Relaxed structures from a DFT study of a free-standing (110) film of 6 cation layers cut from tetragonal (P42/nmc) ZrO2; indexed on a 3.6 × 3.6 × 5.2 Å cell, with 2 NH3 taken up on each face per 26 Å² cell

They can include metastable forms, forms that only their symmetry keeps from distorting, and reference structures, such as a clean host or a free molecule. Many lattices were held, and may come from another functional. Learned potentials proposed many of the starting structures, and made any amorphous part.

A film (12 H, 4 N, 24 O and 12 Zr atoms), relaxed in r2SCAN+rVV10:
52
Lattice="5.0837 0 0 0 5.2038 0 0 0 31.8" pbc="T T F"
H 2.368 0.903 7.013
H 1.42 4.728 7.117
H 0.751 1.05 7.302
H 3.76 3.514 7.425
N 1.569 0.469 7.464
H 4.61 4.88 7.681
N 4.121 4.134 8.14
O 3.797 1.481 8.514
H 2.397 2.544 8.465
O 1.65 3.182 8.453
Zr 5.042 2.571 9.583
Zr 2.712 5.12 9.559
O 1.382 1.416 10.6
O 3.764 3.677 10.766
O 1.26 4.068 10.864
O 3.859 1.053 10.971
Zr 2.509 2.53 12.055
Zr 0.046 5.131 12.102
O 1.278 1.044 13.286
O 3.825 4.141 13.339
O 3.764 1.574 13.438
O 1.297 3.613 13.39
Zr 5.071 2.6 14.646
Zr 2.557 5.2 14.615
O 3.813 1.025 15.902
O 1.272 1.555 15.901
O 3.813 3.658 15.902
O 1.271 4.184 15.903
Zr 2.554 2.599 17.158
Zr 5.068 5.198 17.19
O 3.861 1.572 18.366
O 1.245 3.61 18.415
O 1.263 1.042 18.518
O 3.801 4.139 18.465
Zr 2.496 5.129 19.701
Zr 0.032 2.527 19.751
O 3.766 1.05 20.834
O 1.28 4.067 20.939
O 3.86 3.675 21.038
O 1.158 1.416 21.205
Zr 2.581 2.572 22.222
Zr 4.914 5.118 22.245
O 3.828 1.483 23.29
H 0.14 2.549 23.337
O 0.886 3.188 23.349
N 3.499 4.137 23.662
H 3.007 4.886 24.114
N 0.97 0.474 24.343
H 3.859 3.523 24.382
H 1.785 1.058 24.51
H 1.117 4.736 24.696
H 0.167 0.91 24.787

A film (12 H, 4 N, 24 O and 12 Zr atoms), relaxed in r2SCAN+rVV10:
52
Lattice="5.0837 0 0 0 5.2038 0 0 0 32.1" pbc="T T F"
H 4.671 2.77 7.023
H 1.494 0.17 7.237
H 3.923 1.339 7.419
H 1.621 1.751 7.715
N 4.107 2.291 7.716
H 3.217 2.798 7.817
N 1.544 0.794 8.035
H 5.08 0.052 8.469
O 4.336 4.647 8.713
O 1.757 3.451 8.766
Zr 0.128 2.838 9.742
Zr 2.521 5.117 9.754
O 3.893 1.228 10.797
O 1.352 1.511 10.857
O 3.795 3.784 11.032
O 1.235 4.133 11.12
Zr 5.007 0.144 12.189
Zr 2.538 2.603 12.213
O 1.335 1.016 13.435
O 3.88 1.621 13.436
O 1.454 3.577 13.633
O 3.963 4.243 13.567
Zr 0.03 2.644 14.792
Zr 2.557 5.199 14.778
O 1.272 4.188 16.05
O 3.813 1.072 16.051
O 1.272 1.557 16.051
O 3.814 3.658 16.05
Zr 2.515 2.644 17.309
Zr 5.071 5.198 17.323
O 1.087 3.575 18.465
O 3.663 4.244 18.533
O 1.208 1.014 18.669
O 3.747 1.622 18.666
Zr 2.624 0.146 19.913
Zr 0.008 2.602 19.889
O 1.311 4.133 20.98
O 3.835 3.787 21.068
O 1.195 1.51 21.245
O 3.738 1.23 21.304
Zr 0.025 5.118 22.347
Zr 2.419 2.839 22.358
O 0.79 3.45 23.334
O 3.293 4.648 23.386
H 2.548 0.053 23.634
N 1 0.792 24.069
H 4.414 2.797 24.281
H 0.926 1.749 24.389
N 3.522 2.293 24.384
H 3.704 1.34 24.682
H 1.047 0.166 24.867
H 2.96 2.774 25.077

A film (12 H, 4 N, 24 O and 12 Zr atoms), relaxed in r2SCAN+rVV10:
52
Lattice="5.0837 0 0 0 5.2038 0 0 0 33.3" pbc="T T F"
H 3.805 3.901 7.001
H 0.014 2.895 7.231
H 3.593 2.334 7.551
N 4.184 3.161 7.581
H 1.265 0.172 7.737
H 2.165 4.12 8.297
N 1.461 4.802 8.55
O 3.999 0.473 8.947
H 4.734 1.139 9.097
O 0.884 2.162 9.421
Zr 4.934 3.88 9.835
Zr 2.314 0.988 10.213
O 3.413 2.718 10.495
O 1.224 4.577 11.233
O 3.818 5.04 11.514
O 1.604 1.764 12.088
Zr 2.741 3.458 12.453
Zr 0.201 0.516 12.891
O 4.149 2.217 13.224
O 1.299 4.129 13.869
O 3.793 4.592 14.143
O 0.94 1.316 14.743
Zr 4.875 3 15.106
Zr 2.331 0.062 15.541
O 3.483 1.746 15.899
O 1.245 3.671 16.516
O 3.833 4.133 16.782
O 1.595 0.855 17.4
Zr 2.748 2.538 17.757
Zr 0.203 4.804 18.191
O 4.138 1.284 18.555
O 1.285 3.213 19.155
O 3.78 3.676 19.428
O 0.929 0.383 20.074
Zr 4.878 2.084 20.407
Zr 2.337 4.346 20.844
O 3.474 0.836 21.209
O 1.26 2.764 21.784
O 3.854 3.228 22.065
O 1.666 5.086 22.804
Zr 2.764 1.613 23.084
Zr 0.144 3.925 23.464
O 4.195 0.44 23.876
H 0.343 1.462 24.2
O 1.079 2.128 24.351
N 3.617 3.003 24.748
H 2.912 3.686 25
H 3.811 2.43 25.562
H 1.466 0.282 25.744
N 0.892 4.647 25.718
H 5.058 4.896 26.072
H 1.286 3.916 26.299
